Tetragonal K2TaF4Cl2 from first principles

K2TaF4Cl2 was modelled from K2ReF4Cl2 (P4/mmm; itself a randomly generated crystal) by replacing Re by Ta.

VASP relaxed the cell in PBE, with PBE PAW potentials (F, Cl, K_sv, Ta_pv), a 520 eV cutoff, Gaussian smearing of 0.1 eV. That geometry also served for LDA (GPAW). A copy was also relaxed with the machine-learned potential MACE-MPA-0.

Computing times, on virtual CPUs of a shared server
Method | k-points | One run
PBE (VASP) | 8×8×3 | not given
LDA (GPAW) | 8×8×3 | 6.9 min on 2 CPUs
MACE-MPA-0 | n/a | under 1 s on 1 CPU
One run is the wall time to compute the 9-atom cell from scratch, at fixed geometry with those k-points, plus any analysis of its bands, orbitals and charges, which differs between methods.

A machine-learned potential finds that this structure, once disturbed, distorts and gains at least 253 meV per atom. The density of states is a broadened average over interpolated bands, and can be 20% or more from the value at the Fermi level itself. In a related crystal, the density of states at E_F still moved on a denser k-mesh.

The crystal is tetragonal (P4/mmm). Its primitive cell in fractional coordinates:
a, b, c = 4.385, 4.385, 11.527 Å; α, β, γ = 90°, 90°, 90°
F 0 0 0.3341
F 0 0 0.6659
F 0 0.5 0.5
F 0.5 0 0.5
Cl 0.5 0 0
Cl 0 0.5 0
K 0.5 0.5 0.8323
K 0.5 0.5 0.1677
Ta 0 0 0.5

Property | Method and value
Formation energy (eV/atom) | PBE gives −2.126
Volume per atom (Å³) | PBE gives 24.62, MACE-MPA-0 gives 22.28
Density of states at E_F (states/eV per atom) | PBE gives 0.68, LDA gives 0.76
Highest phonon at Γ (cm⁻¹) | MACE-MPA-0 gives 476

It has no band gap in PBE, and the states at the Fermi level are mainly Ta d and Cl p. Local-orbital LDA in the program SIESTA disagrees on the volume per atom, giving 19.54 Å³.

At 0 K, local-orbital LDA in the program SIESTA finds it unstable, with imaginary vibration at the zone centre (down to 46i cm⁻¹).